Relaxed structures from a DFT study of these cases:
- MoO2Cl2 adsorbed on a full inhibitor layer of 1,2-ethanedithiol (bound by ethanedithiol + OH* → C2H5S2* + H2O; 2.7 per nm²) on amorphous Al2O3 with 7.2 OH per nm²
- the reaction [C2H5S2]* + MoO2Cl2 → Cl* + [C2H5S2]MoO2Cl at a full inhibitor layer of 1,2-ethanedithiol (bound by ethanedithiol + OH* → C2H5S2* + H2O; 2.7 per nm²) on amorphous Al2O3 with 7.2 OH per nm²
- the reaction O-H* + MoO2Cl2 → O-MoO2Cl* + HCl at a full inhibitor layer of 1,2-ethanedithiol (bound by ethanedithiol + OH* → C2H5S2* + H2O; 2.7 per nm²) on amorphous Al2O3 with 7.2 OH per nm²
- MoO2Cl2 adsorbed on a full inhibitor layer of 1,2-ethanedithiol (bound by ethanedithiol + OH* → C2H5S2* + H2O; 2.7 per nm²), less one molecule per cell, on amorphous Al2O3 with 7.2 OH per nm²
- the reaction [C2H5S2]* + MoO2Cl2 → Cl* + [C2H5S2]MoO2Cl at a full inhibitor layer of 1,2-ethanedithiol (bound by ethanedithiol + OH* → C2H5S2* + H2O; 2.7 per nm²), less one molecule per cell, on amorphous Al2O3 with 7.2 OH per nm²
- the reaction O-H* + MoO2Cl2 → O-MoO2Cl* + HCl at a full inhibitor layer of 1,2-ethanedithiol (bound by ethanedithiol + OH* → C2H5S2* + H2O; 2.7 per nm²), less one molecule per cell, on amorphous Al2O3 with 7.2 OH per nm²

They can include metastable forms and reference structures, such as a clean host or a free molecule. Learned potentials proposed many of the starting structures, and made any amorphous part.

A slab (Al36C6Cl2H26MoO60S6), relaxed in r2SCAN+rVV10 with the first 52 atoms held:
137
Lattice="10.3634 0 0 -0.0736 10.699 0 0 0 27.5" pbc="T T F"
H 0.559 4.656 6
H 9.607 0.713 6.199
H 5.632 10.403 6.731
O 0.467 5.129 6.829
O 9.748 10.666 6.761
H 9.216 6.821 7.071
O 5.081 10.394 7.52
H 5.85 3.325 7.611
H 1.074 0.032 7.696
O 8.667 6.339 7.703
O 9.895 2.857 7.856
O 7.309 9.059 7.923
O 7.394 1.112 8.008
O 5.21 2.731 8.013
O 2.407 3.369 8.13
Al 9.449 4.684 8.081
Al 1.776 5.05 8.104
O 2.843 6.349 8.106
Al 8.641 10.293 8.097
O 1.708 0.529 8.281
Al 1.059 2.227 8.485
Al 5.694 1.061 8.626
O 7.882 4.029 8.639
O 9.609 8.793 8.656
Al 8.473 2.212 8.85
Al 5.698 9.097 8.78
Al 8.071 7.672 8.858
O 3.776 9.044 9.201
Al 3.864 3.176 9.336
O 0.419 4.942 9.326
O 9.387 0.712 9.424
Al 3.141 7.388 9.432
O 4.031 1.361 9.509
O 6.329 7.542 9.528
Al 2.936 10.63 9.5
O 5.972 10.427 9.972
Al 6.879 4.149 10.114
O 0.801 2.328 10.245
O 5.134 4.168 10.174
Al 10.305 8.272 10.16
O 1.593 7.613 10.329
O 9.011 7.104 10.36
O 7.605 2.534 10.503
O 2.728 4.054 10.619
Al 0.226 0.58 10.739
O 4.096 6.629 10.674
Al 0.954 4.024 10.781
O 1.936 10.629 10.955
O 7.274 5.504 11.122
Al 5.875 6.843 11.183
O 9.971 9.604 11.252
Al 4.009 4.947 11.604
Al 5.888 10.114 11.642
Al 8.885 5.929 11.724
O 10.054 4.541 11.95
Al 8.017 1.811 12.089
Al 1.994 7.28 12.076
O 9.732 1.294 12.218
O 6.378 8.451 12.209
O 4.384 10.535 12.499
O 6.876 0.554 12.584
O 2.484 5.66 12.558
O 5.24 5.966 12.602
O 0.291 7.444 12.676
Al 2.546 10.387 12.691
O 4.523 3.579 12.763
Al 10.091 9.136 12.901
O 2.75 8.532 13.07
O 7.666 3.098 13.217
O 2.292 1.428 13.309
O 8.614 5.927 13.531
O 0.889 10.216 13.552
Al 0.368 1.201 13.732
Al 3.524 2.54 13.748
Al 6.036 3.337 13.786
Al 9.633 4.355 13.836
Al 7.094 8.5 13.892
Al 5.362 0.228 14.033
O 8.837 8.61 13.978
Al 2.25 5.421 14.291
Al 5.178 6.14 14.295
O 0.169 2.866 14.385
Al 9.945 7.016 14.437
O 5.069 1.906 14.46
O 0.548 5.492 14.512
O 2.579 3.722 14.709
H 1.623 3.359 14.755
O 3.53 6.56 14.846
O 6.499 7.155 14.828
O 6.616 9.992 14.81
O 6.02 4.7 14.903
Al 2.87 8.326 14.933
O 3.864 9.981 14.912
O 9.418 0.795 15.001
O 1.054 7.973 15.239
O 8.657 4.162 15.428
Al 7.595 5.628 15.389
Al 9.212 2.508 15.722
Al 8.043 0.008 15.765
H 3.832 10.213 15.861
O 8.955 6.738 15.958
H 1.001 7.779 16.19
O 7.618 1.695 16.303
H 8.679 7.541 16.463
H 1.846 0.954 16.58
H 2.28 2.688 16.629
H 5.462 8.113 16.668
H 7.001 2.001 16.976
H 4.299 5.806 16.992
C 1.879 1.857 17.202
S 3.134 8.454 17.304
C 4.853 7.839 17.527
S 8.122 9.285 17.464
S 0.144 2.215 17.654
S 6.517 5.524 17.71
Cl 1.564 5.143 17.759
C 4.87 6.337 17.752
H 10.272 10.37 17.85
H 4.108 10.541 17.902
S 4.444 1.175 18.01
C 2.725 1.625 18.441
H 5.269 8.35 18.397
C 9.669 9.649 18.395
H 7.21 6.381 18.487
H 10.223 8.713 18.472
O 8.555 3.775 18.733
H 4.426 6.081 18.714
H 2.785 2.539 19.034
H 2.318 0.833 19.069
Mo 10.15 4.274 19.07
H 8.825 0.407 19.701
Cl 9.688 6.444 19.75
C 9.299 10.167 19.772
H 8.66 9.444 20.281
O 0.324 3.516 20.472
H 0.472 1.07 20.777
S 0.405 10.426 20.826

A slab (Al36C6Cl2H26MoO60S6), relaxed in r2SCAN+rVV10 with the first 52 atoms held:
137
Lattice="10.3634 0 0 -0.0736 10.699 0 0 0 27.5" pbc="T T F"
H 0.559 4.656 6
H 9.607 0.713 6.199
H 5.632 10.403 6.731
O 0.467 5.129 6.829
O 9.748 10.666 6.761
H 9.216 6.821 7.071
O 5.081 10.394 7.52
H 5.85 3.325 7.611
H 1.074 0.032 7.696
O 8.667 6.339 7.703
O 9.895 2.857 7.856
O 7.309 9.059 7.923
O 7.394 1.112 8.008
O 5.21 2.731 8.013
O 2.407 3.369 8.13
Al 9.449 4.684 8.081
Al 1.776 5.05 8.104
O 2.843 6.349 8.106
Al 8.641 10.293 8.097
O 1.708 0.529 8.281
Al 1.059 2.227 8.485
Al 5.694 1.061 8.626
O 7.882 4.029 8.639
O 9.609 8.793 8.656
Al 8.473 2.212 8.85
Al 5.698 9.097 8.78
Al 8.071 7.672 8.858
O 3.776 9.044 9.201
Al 3.864 3.176 9.336
O 0.419 4.942 9.326
O 9.387 0.712 9.424
Al 3.141 7.388 9.432
O 4.031 1.361 9.509
O 6.329 7.542 9.528
Al 2.936 10.63 9.5
O 5.972 10.427 9.972
Al 6.879 4.149 10.114
O 0.801 2.328 10.245
O 5.134 4.168 10.174
Al 10.305 8.272 10.16
O 1.593 7.613 10.329
O 9.011 7.104 10.36
O 7.605 2.534 10.503
O 2.728 4.054 10.619
Al 0.226 0.58 10.739
O 4.096 6.629 10.674
Al 0.954 4.024 10.781
O 1.936 10.629 10.955
O 7.274 5.504 11.122
Al 5.875 6.843 11.183
O 9.971 9.604 11.252
Al 4.009 4.947 11.604
Al 5.91 10.118 11.645
Al 8.88 5.943 11.721
O 10.026 4.534 11.933
Al 8.038 1.816 12.08
Al 1.985 7.241 12.087
O 9.758 1.314 12.215
O 6.401 8.453 12.214
O 4.405 10.519 12.502
O 6.905 0.562 12.578
O 2.484 5.634 12.592
O 5.245 5.962 12.598
O 4.556 3.545 12.717
O 0.26 7.425 12.66
Al 2.564 10.366 12.682
Al 10.093 9.121 12.9
O 2.735 8.517 13.055
O 7.713 3.12 13.207
O 2.317 1.404 13.304
O 8.581 5.932 13.535
O 0.893 10.201 13.545
Al 0.423 1.187 13.697
Al 6.049 3.328 13.744
Al 3.519 2.574 13.756
Al 9.58 4.352 13.788
Al 7.096 8.495 13.903
Al 5.357 0.218 14.049
O 8.845 8.634 14.018
Al 5.167 6.129 14.29
O 0.277 2.897 14.357
Al 2.246 5.349 14.371
Al 9.951 6.996 14.438
O 5.09 1.907 14.455
O 0.515 5.466 14.453
H 1.261 3.262 14.607
O 2.604 3.689 14.719
O 3.532 6.56 14.835
O 6.493 7.147 14.827
O 6.651 10.01 14.816
O 9.449 0.894 14.948
O 6.034 4.684 14.873
Al 2.868 8.297 14.92
O 3.891 9.933 14.9
O 1.04 7.957 15.219
O 8.672 4.124 15.413
Al 7.585 5.61 15.368
Al 8.056 10.695 15.709
Al 9.26 2.515 15.802
H 3.876 10.16 15.856
H 2.007 1.507 15.973
O 8.956 6.693 15.963
H 0.964 7.867 16.184
O 7.728 1.636 16.422
H 8.727 7.437 16.557
H 5.447 8.103 16.657
O 1.76 5.184 16.924
H 4.239 5.802 16.915
H 7.019 1.925 17.008
C 1.925 1.506 17.06
H 3.389 3.085 17.202
S 3.111 8.443 17.283
H 1.783 0.478 17.4
S 8.759 9.414 17.391
S 4.666 1.12 17.516
C 4.82 7.813 17.5
S 0.407 2.402 17.614
C 3.16 2.135 17.687
S 6.474 5.524 17.673
C 4.815 6.305 17.689
H 4.335 0.182 18.422
Mo 0.929 4.822 18.371
H 7.087 6.45 18.449
H 5.237 8.281 18.394
H 4.366 6.037 18.646
H 3.019 2.321 18.748
H 6.837 10.142 18.693
C 7.919 10.18 18.833
H 8.304 0.527 18.873
Cl 9.033 4.352 18.954
Cl 0.52 6.978 19.071
O 2.065 4.299 19.493
H 8.633 7.129 20.038
C 8.306 9.507 20.139
H 9.388 9.42 20.231
S 7.573 7.862 20.428
H 7.952 10.126 20.966

A slab (Al36C6Cl2H26MoO60S6), relaxed in r2SCAN+rVV10 with the first 52 atoms held:
137
Lattice="10.3634 0 0 -0.0736 10.699 0 0 0 27.5" pbc="T T F"
H 0.559 4.656 6
H 9.607 0.713 6.199
H 5.632 10.403 6.731
O 0.467 5.129 6.829
O 9.748 10.666 6.761
H 9.216 6.821 7.071
O 5.081 10.394 7.52
H 5.85 3.325 7.611
H 1.074 0.032 7.696
O 8.667 6.339 7.703
O 9.895 2.857 7.856
O 7.309 9.059 7.923
O 7.394 1.112 8.008
O 5.21 2.731 8.013
O 2.407 3.369 8.13
Al 9.449 4.684 8.081
Al 1.776 5.05 8.104
O 2.843 6.349 8.106
Al 8.641 10.293 8.097
O 1.708 0.529 8.281
Al 1.059 2.227 8.485
Al 5.694 1.061 8.626
O 7.882 4.029 8.639
O 9.609 8.793 8.656
Al 8.473 2.212 8.85
Al 5.698 9.097 8.78
Al 8.071 7.672 8.858
O 3.776 9.044 9.201
Al 3.864 3.176 9.336
O 0.419 4.942 9.326
O 9.387 0.712 9.424
Al 3.141 7.388 9.432
O 4.031 1.361 9.509
O 6.329 7.542 9.528
Al 2.936 10.63 9.5
O 5.972 10.427 9.972
Al 6.879 4.149 10.114
O 0.801 2.328 10.245
O 5.134 4.168 10.174
Al 10.305 8.272 10.16
O 1.593 7.613 10.329
O 9.011 7.104 10.36
O 7.605 2.534 10.503
O 2.728 4.054 10.619
Al 0.226 0.58 10.739
O 4.096 6.629 10.674
Al 0.954 4.024 10.781
O 1.936 10.629 10.955
O 7.274 5.504 11.122
Al 5.875 6.843 11.183
O 9.971 9.604 11.252
Al 4.009 4.947 11.604
Al 5.887 10.114 11.642
Al 8.884 5.929 11.725
O 10.055 4.542 11.951
Al 8.018 1.811 12.09
Al 1.995 7.28 12.076
O 9.733 1.294 12.217
O 6.379 8.453 12.211
O 4.384 10.537 12.499
O 6.874 0.555 12.585
O 2.484 5.66 12.558
O 5.241 5.967 12.602
O 0.292 7.445 12.677
Al 2.547 10.389 12.688
O 4.524 3.579 12.762
Al 10.092 9.138 12.901
O 2.753 8.533 13.067
O 7.665 3.099 13.217
O 2.292 1.43 13.307
O 8.615 5.928 13.532
O 0.892 10.216 13.551
Al 0.373 1.203 13.731
Al 3.526 2.54 13.747
Al 6.036 3.335 13.788
Al 9.637 4.357 13.838
Al 7.096 8.501 13.894
Al 5.367 0.23 14.032
O 8.84 8.612 13.98
Al 2.251 5.424 14.292
Al 5.18 6.139 14.295
O 0.169 2.867 14.385
Al 9.945 7.021 14.44
O 5.067 1.906 14.462
O 0.549 5.494 14.513
O 2.582 3.725 14.707
H 1.629 3.362 14.758
O 3.533 6.561 14.845
O 6.501 7.153 14.826
O 6.62 9.993 14.81
O 6.02 4.699 14.903
Al 2.876 8.327 14.928
O 3.875 9.976 14.913
O 9.424 0.794 14.996
O 1.063 7.972 15.24
O 8.662 4.163 15.431
Al 7.596 5.626 15.389
Al 9.216 2.506 15.723
Al 8.05 0.007 15.759
H 3.849 10.182 15.869
O 8.951 6.745 15.961
H 1.021 7.763 16.188
O 7.617 1.696 16.289
H 8.654 7.549 16.454
H 2.263 2.674 16.594
H 1.882 0.928 16.652
H 5.478 8.102 16.662
H 7.009 1.998 16.972
H 4.291 5.808 16.999
C 1.888 1.868 17.217
S 3.153 8.466 17.304
C 4.867 7.838 17.524
S 8.148 9.304 17.473
S 0.144 2.191 17.66
Cl 1.527 5.158 17.734
S 6.51 5.511 17.712
H 0.04 10.232 17.667
C 4.871 6.338 17.756
H 4.094 10.607 17.97
S 4.453 1.236 18.062
H -0.054 8.528 18.15
C 9.82 9.501 18.222
H 5.291 8.349 18.39
C 2.743 1.738 18.464
H 7.206 6.355 18.5
O 8.534 3.749 18.719
H 4.427 6.091 18.72
H 2.818 2.699 18.975
Mo 10.125 4.262 19.054
H 2.334 1.004 19.159
Cl 9.632 6.435 19.725
C 9.674 9.9 19.676
H 9.358 0.217 19.759
H 8.984 9.229 20.191
H 1.236 8.644 20.273
O 0.299 3.54 20.469
S 0.904 9.918 20.549

A slab (Al36C6H26O58S6), relaxed in r2SCAN+rVV10 with the first 52 atoms held:
132
Lattice="10.3634 0 0 -0.0736 10.699 0 0 0 27.5" pbc="T T F"
H 0.559 4.656 6
H 9.607 0.713 6.199
H 5.632 10.403 6.731
O 0.467 5.129 6.829
O 9.748 10.666 6.761
H 9.216 6.821 7.071
O 5.081 10.394 7.52
H 5.85 3.325 7.611
H 1.074 0.032 7.696
O 8.667 6.339 7.703
O 9.895 2.857 7.856
O 7.309 9.059 7.923
O 7.394 1.112 8.008
O 5.21 2.731 8.013
O 2.407 3.369 8.13
Al 9.449 4.684 8.081
Al 1.776 5.05 8.104
O 2.843 6.349 8.106
Al 8.641 10.293 8.097
O 1.708 0.529 8.281
Al 1.059 2.227 8.485
Al 5.694 1.061 8.626
O 7.882 4.029 8.639
O 9.609 8.793 8.656
Al 8.473 2.212 8.85
Al 5.698 9.097 8.78
Al 8.071 7.672 8.858
O 3.776 9.044 9.201
Al 3.864 3.176 9.336
O 0.419 4.942 9.326
O 9.387 0.712 9.424
Al 3.141 7.388 9.432
O 4.031 1.361 9.509
O 6.329 7.542 9.528
Al 2.936 10.63 9.5
O 5.972 10.427 9.972
Al 6.879 4.149 10.114
O 0.801 2.328 10.245
O 5.134 4.168 10.174
Al 10.305 8.272 10.16
O 1.593 7.613 10.329
O 9.011 7.104 10.36
O 7.605 2.534 10.503
O 2.728 4.054 10.619
Al 0.226 0.58 10.739
O 4.096 6.629 10.674
Al 0.954 4.024 10.781
O 1.936 10.629 10.955
O 7.274 5.504 11.122
Al 5.875 6.843 11.183
O 9.971 9.604 11.252
Al 4.009 4.947 11.604
Al 5.885 10.121 11.646
Al 8.884 5.926 11.721
O 10.06 4.549 11.952
Al 8.014 1.814 12.09
Al 1.999 7.282 12.078
O 9.728 1.291 12.22
O 6.375 8.456 12.209
O 4.383 10.533 12.517
O 6.878 0.555 12.587
O 2.481 5.654 12.553
O 5.244 5.964 12.6
O 0.296 7.45 12.677
Al 2.543 10.389 12.692
O 4.506 3.59 12.782
Al 10.092 9.144 12.9
O 2.755 8.53 13.078
O 7.644 3.116 13.189
O 2.298 1.43 13.31
O 8.623 5.933 13.531
O 0.891 10.223 13.545
Al 0.366 1.208 13.738
Al 3.514 2.547 13.766
Al 6.033 3.339 13.79
Al 9.649 4.352 13.839
Al 7.094 8.515 13.888
O 8.837 8.621 13.973
Al 5.343 0.221 14.055
Al 2.26 5.405 14.282
Al 5.185 6.141 14.291
O 0.189 2.877 14.363
Al 9.959 7.027 14.425
O 5.06 1.908 14.472
O 0.563 5.503 14.53
H 1.63 3.357 14.822
O 2.587 3.718 14.77
O 3.536 6.547 14.836
O 6.507 7.16 14.817
O 6.618 10.003 14.815
O 6.024 4.704 14.911
Al 2.875 8.316 14.944
O 9.454 0.809 15.034
O 3.863 9.957 14.954
O 1.052 8.002 15.229
Al 7.622 5.631 15.338
O 8.66 4.164 15.402
Al 8.045 0.05 15.749
Al 9.293 2.539 15.796
O 8.962 6.767 15.946
H 3.832 10.243 15.892
H 1.835 1.525 16.119
H 0.99 7.816 16.178
O 7.62 1.724 16.284
H 8.649 7.583 16.4
H 5.441 8.067 16.683
H 6.964 1.992 16.935
H 4.438 5.7 16.969
C 1.732 1.642 17.203
H 3.168 3.269 17.256
S 3.108 8.307 17.328
C 4.845 7.759 17.541
S 8.134 9.345 17.486
H 0.016 10.251 17.457
H 1.669 0.645 17.64
S 4.472 1.306 17.6
S 0.233 2.605 17.645
S 6.681 5.616 17.737
C 2.959 2.332 17.772
C 4.948 6.257 17.754
C 9.832 9.61 18.143
H -0.041 8.633 18.171
H 7.272 6.711 18.254
H 5.249 8.278 18.413
H 4.166 0.416 18.56
H 4.509 5.964 18.707
H 2.823 2.545 18.832
H 9.417 0.508 19.498
C 9.782 10.21 19.534
H 1.512 9.197 20.075
H 9.188 9.588 20.205
S 1.08 10.46 20.241

A slab (Al36C6H26O58S6), relaxed in r2SCAN+rVV10 with the first 52 atoms held:
132
Lattice="10.3634 0 0 -0.0736 10.699 0 0 0 27.5" pbc="T T F"
H 0.559 4.656 6
H 9.607 0.713 6.199
H 5.632 10.403 6.731
O 0.467 5.129 6.829
O 9.748 10.666 6.761
H 9.216 6.821 7.071
O 5.081 10.394 7.52
H 5.85 3.325 7.611
H 1.074 0.032 7.696
O 8.667 6.339 7.703
O 9.895 2.857 7.856
O 7.309 9.059 7.923
O 7.394 1.112 8.008
O 5.21 2.731 8.013
O 2.407 3.369 8.13
Al 9.449 4.684 8.081
Al 1.776 5.05 8.104
O 2.843 6.349 8.106
Al 8.641 10.293 8.097
O 1.708 0.529 8.281
Al 1.059 2.227 8.485
Al 5.694 1.061 8.626
O 7.882 4.029 8.639
O 9.609 8.793 8.656
Al 8.473 2.212 8.85
Al 5.698 9.097 8.78
Al 8.071 7.672 8.858
O 3.776 9.044 9.201
Al 3.864 3.176 9.336
O 0.419 4.942 9.326
O 9.387 0.712 9.424
Al 3.141 7.388 9.432
O 4.031 1.361 9.509
O 6.329 7.542 9.528
Al 2.936 10.63 9.5
O 5.972 10.427 9.972
Al 6.879 4.149 10.114
O 0.801 2.328 10.245
O 5.134 4.168 10.174
Al 10.305 8.272 10.16
O 1.593 7.613 10.329
O 9.011 7.104 10.36
O 7.605 2.534 10.503
O 2.728 4.054 10.619
Al 0.226 0.58 10.739
O 4.096 6.629 10.674
Al 0.954 4.024 10.781
O 1.936 10.629 10.955
O 7.274 5.504 11.122
Al 5.875 6.843 11.183
O 9.971 9.604 11.252
Al 4.009 4.947 11.604
Al 5.898 10.122 11.647
Al 8.881 5.933 11.715
O 10.041 4.537 11.947
Al 8.029 1.813 12.085
Al 1.993 7.268 12.079
O 9.753 1.309 12.233
O 6.381 8.451 12.206
O 4.391 10.518 12.517
O 6.905 0.551 12.575
O 2.476 5.649 12.552
O 5.242 5.96 12.6
O 4.538 3.55 12.734
O 0.277 7.435 12.669
Al 2.547 10.385 12.693
Al 10.083 9.129 12.896
O 2.737 8.531 13.068
O 7.683 3.119 13.196
O 2.302 1.414 13.332
O 8.598 5.932 13.527
O 0.876 10.203 13.563
Al 0.394 1.184 13.74
Al 3.503 2.585 13.789
Al 6.036 3.325 13.762
Al 9.596 4.357 13.812
Al 7.085 8.501 13.888
O 8.83 8.623 13.982
Al 5.319 0.211 14.066
Al 2.263 5.352 14.293
Al 5.163 6.125 14.293
O 0.268 2.899 14.368
Al 9.958 7.009 14.426
O 5.073 1.9 14.465
O 0.542 5.476 14.501
H 1.198 3.26 14.639
O 2.649 3.74 14.761
O 3.522 6.559 14.828
O 6.49 7.15 14.819
O 6.612 9.996 14.807
O 6.029 4.69 14.892
Al 2.864 8.301 14.929
O 9.41 0.901 15.008
O 3.849 9.943 14.955
O 1.041 7.975 15.232
Al 7.601 5.629 15.33
O 8.645 4.137 15.389
Al 8.048 0.029 15.73
Al 9.191 2.535 15.897
O 8.957 6.736 15.938
H 3.799 10.249 15.889
H 1.006 7.739 16.173
O 7.557 1.677 16.347
H 2.019 2.314 16.341
H 8.683 7.55 16.427
H 5.419 8.07 16.69
H 1.374 0.713 16.785
H 4.421 2.286 16.841
H 4.408 5.698 16.98
H 7.036 1.833 17.14
C 1.602 1.719 17.152
S 3.085 8.291 17.319
C 4.824 7.759 17.548
S 8.201 9.325 17.453
H 0.259 9.569 17.537
S 4.28 1.2 17.623
S 6.659 5.607 17.73
S 0.08 2.563 17.751
C 4.928 6.256 17.76
C 2.624 1.642 18.273
H 7.261 6.685 18.268
C 9.815 9.706 18.259
H 5.218 8.284 18.42
H 9.881 0.051 18.571
H 4.498 5.965 18.718
H 2.706 2.594 18.796
H 2.371 0.867 19
H 10.07 7.735 19.132
C 10.001 8.779 19.447
H 2.006 8.856 19.49
H 9.156 8.867 20.132
S 1.104 9.215 20.431

A slab (Al36C6H26O58S6), relaxed in r2SCAN+rVV10 with the first 52 atoms held:
132
Lattice="10.3634 0 0 -0.0736 10.699 0 0 0 27.5" pbc="T T F"
H 0.559 4.656 6
H 9.607 0.713 6.199
H 5.632 10.403 6.731
O 0.467 5.129 6.829
O 9.748 10.666 6.761
H 9.216 6.821 7.071
O 5.081 10.394 7.52
H 5.85 3.325 7.611
H 1.074 0.032 7.696
O 8.667 6.339 7.703
O 9.895 2.857 7.856
O 7.309 9.059 7.923
O 7.394 1.112 8.008
O 5.21 2.731 8.013
O 2.407 3.369 8.13
Al 9.449 4.684 8.081
Al 1.776 5.05 8.104
O 2.843 6.349 8.106
Al 8.641 10.293 8.097
O 1.708 0.529 8.281
Al 1.059 2.227 8.485
Al 5.694 1.061 8.626
O 7.882 4.029 8.639
O 9.609 8.793 8.656
Al 8.473 2.212 8.85
Al 5.698 9.097 8.78
Al 8.071 7.672 8.858
O 3.776 9.044 9.201
Al 3.864 3.176 9.336
O 0.419 4.942 9.326
O 9.387 0.712 9.424
Al 3.141 7.388 9.432
O 4.031 1.361 9.509
O 6.329 7.542 9.528
Al 2.936 10.63 9.5
O 5.972 10.427 9.972
Al 6.879 4.149 10.114
O 0.801 2.328 10.245
O 5.134 4.168 10.174
Al 10.305 8.272 10.16
O 1.593 7.613 10.329
O 9.011 7.104 10.36
O 7.605 2.534 10.503
O 2.728 4.054 10.619
Al 0.226 0.58 10.739
O 4.096 6.629 10.674
Al 0.954 4.024 10.781
O 1.936 10.629 10.955
O 7.274 5.504 11.122
Al 5.875 6.843 11.183
O 9.971 9.604 11.252
Al 4.009 4.947 11.604
Al 5.899 10.126 11.649
Al 8.88 5.934 11.714
O 10.039 4.539 11.944
Al 8.031 1.817 12.084
Al 1.994 7.266 12.079
O 9.752 1.304 12.235
O 6.384 8.453 12.206
O 4.392 10.52 12.523
O 6.906 0.558 12.573
O 2.476 5.645 12.552
O 5.243 5.961 12.599
O 4.536 3.553 12.744
O 0.281 7.438 12.669
Al 2.549 10.382 12.691
Al 10.084 9.128 12.894
O 2.743 8.527 13.069
O 7.686 3.123 13.196
O 2.307 1.408 13.339
O 8.6 5.938 13.525
O 0.882 10.198 13.556
Al 0.399 1.179 13.739
Al 3.502 2.585 13.799
Al 6.039 3.325 13.768
Al 9.594 4.36 13.806
Al 7.086 8.504 13.888
O 8.832 8.625 13.981
Al 5.317 0.214 14.073
Al 2.26 5.344 14.292
Al 5.167 6.125 14.292
O 0.265 2.899 14.352
Al 9.96 7.01 14.423
O 5.072 1.904 14.476
O 0.541 5.48 14.495
H 1.2 3.255 14.649
O 2.626 3.728 14.765
O 3.523 6.549 14.828
O 6.49 7.154 14.822
O 6.616 10.005 14.803
O 6.035 4.693 14.893
Al 2.868 8.291 14.927
O 9.452 0.887 15.037
O 3.854 9.935 14.964
O 1.047 7.976 15.234
Al 7.606 5.63 15.332
O 8.656 4.147 15.387
Al 8.049 0.048 15.725
Al 9.241 2.55 15.884
O 8.96 6.744 15.939
H 3.812 10.214 15.903
H 1.006 7.738 16.174
H 1.707 1.348 16.307
O 7.609 1.7 16.334
H 8.688 7.557 16.424
H 5.439 8.05 16.703
H 6.915 1.94 16.959
H 3.119 3.238 17.014
H 4.431 5.677 16.959
S 3.104 8.275 17.321
C 1.667 1.673 17.352
S 8.181 9.35 17.456
H 0.215 9.711 17.474
S 4.425 1.341 17.582
C 4.838 7.731 17.554
C 2.943 2.417 17.708
S 0.219 2.758 17.667
S 6.673 5.587 17.728
C 4.941 6.226 17.75
H 1.581 0.782 17.975
C 9.784 9.859 18.207
H 7.268 6.666 18.273
H 9.802 0.223 18.444
H 5.231 8.243 18.434
H 4.161 0.565 18.648
H 2.897 2.813 18.722
H 4.5 5.923 18.699
H 10.138 7.979 19.232
H 2.054 9.133 19.403
C 10.049 9.044 19.458
H 9.233 9.168 20.172
S 1.184 9.604 20.326

A slab (Al36C6H26O58S6), relaxed in r2SCAN+rVV10 with the first 52 atoms held:
132
Lattice="10.3634 0 0 -0.0736 10.699 0 0 0 27.5" pbc="T T F"
H 0.559 4.656 6
H 9.607 0.713 6.199
H 5.632 10.403 6.731
O 0.467 5.129 6.829
O 9.748 10.666 6.761
H 9.216 6.821 7.071
O 5.081 10.394 7.52
H 5.85 3.325 7.611
H 1.074 0.032 7.696
O 8.667 6.339 7.703
O 9.895 2.857 7.856
O 7.309 9.059 7.923
O 7.394 1.112 8.008
O 5.21 2.731 8.013
O 2.407 3.369 8.13
Al 9.449 4.684 8.081
Al 1.776 5.05 8.104
O 2.843 6.349 8.106
Al 8.641 10.293 8.097
O 1.708 0.529 8.281
Al 1.059 2.227 8.485
Al 5.694 1.061 8.626
O 7.882 4.029 8.639
O 9.609 8.793 8.656
Al 8.473 2.212 8.85
Al 5.698 9.097 8.78
Al 8.071 7.672 8.858
O 3.776 9.044 9.201
Al 3.864 3.176 9.336
O 0.419 4.942 9.326
O 9.387 0.712 9.424
Al 3.141 7.388 9.432
O 4.031 1.361 9.509
O 6.329 7.542 9.528
Al 2.936 10.63 9.5
O 5.972 10.427 9.972
Al 6.879 4.149 10.114
O 0.801 2.328 10.245
O 5.134 4.168 10.174
Al 10.305 8.272 10.16
O 1.593 7.613 10.329
O 9.011 7.104 10.36
O 7.605 2.534 10.503
O 2.728 4.054 10.619
Al 0.226 0.58 10.739
O 4.096 6.629 10.674
Al 0.954 4.024 10.781
O 1.936 10.629 10.955
O 7.274 5.504 11.122
Al 5.875 6.843 11.183
O 9.971 9.604 11.252
Al 4.009 4.947 11.604
Al 5.884 10.122 11.645
Al 8.884 5.928 11.722
O 10.058 4.549 11.95
Al 8.014 1.815 12.09
Al 1.999 7.28 12.078
O 9.727 1.288 12.222
O 6.376 8.457 12.209
O 4.382 10.535 12.515
O 6.875 0.558 12.586
O 2.482 5.653 12.554
O 5.245 5.963 12.6
O 0.296 7.446 12.675
Al 2.543 10.388 12.691
O 4.508 3.589 12.782
Al 10.094 9.141 12.899
O 2.754 8.53 13.076
O 7.647 3.115 13.192
O 2.3 1.427 13.318
O 8.622 5.932 13.533
O 0.891 10.222 13.545
Al 0.367 1.205 13.74
Al 3.517 2.545 13.767
Al 6.034 3.343 13.789
Al 9.645 4.351 13.836
Al 7.098 8.516 13.888
O 8.84 8.619 13.973
Al 5.351 0.222 14.052
Al 2.26 5.404 14.283
Al 5.185 6.144 14.292
O 0.186 2.876 14.356
Al 9.961 7.024 14.426
O 5.065 1.91 14.476
O 0.563 5.498 14.526
H 1.637 3.356 14.833
O 2.592 3.716 14.773
O 3.536 6.546 14.838
O 6.507 7.163 14.819
O 6.629 10.008 14.812
O 6.025 4.707 14.911
Al 2.875 8.316 14.945
O 3.878 9.951 14.95
O 9.467 0.811 15.053
O 1.05 7.997 15.225
Al 7.623 5.634 15.342
O 8.658 4.163 15.406
Al 8.051 0.044 15.761
Al 9.307 2.545 15.797
O 8.966 6.761 15.946
H 3.855 10.221 15.893
H 1.859 1.441 16.177
H 0.987 7.819 16.176
O 7.663 1.716 16.335
H 8.697 7.57 16.437
H 5.433 8.081 16.69
H 6.99 1.993 16.966
H 4.42 5.713 16.966
C 1.769 1.647 17.249
H 3.236 3.239 17.188
S 3.095 8.322 17.317
C 4.83 7.771 17.543
S 8.124 9.342 17.493
S 4.527 1.289 17.599
S 0.319 2.721 17.604
S 6.662 5.619 17.735
H 10.081 0.117 17.798
H 1.653 0.687 17.756
C 3.027 2.333 17.758
C 4.931 6.268 17.753
H 7.257 6.696 18.281
H 0.035 9.17 18.329
C 9.638 9.953 18.347
H 5.227 8.288 18.419
H 4.252 0.439 18.603
H 4.491 5.975 18.705
H 2.921 2.611 18.807
H 8.591 0.402 19.79
C 9.319 10.362 19.771
H 0.487 1.503 19.915
H 9 9.505 20.366
S 0.492 0.347 20.614
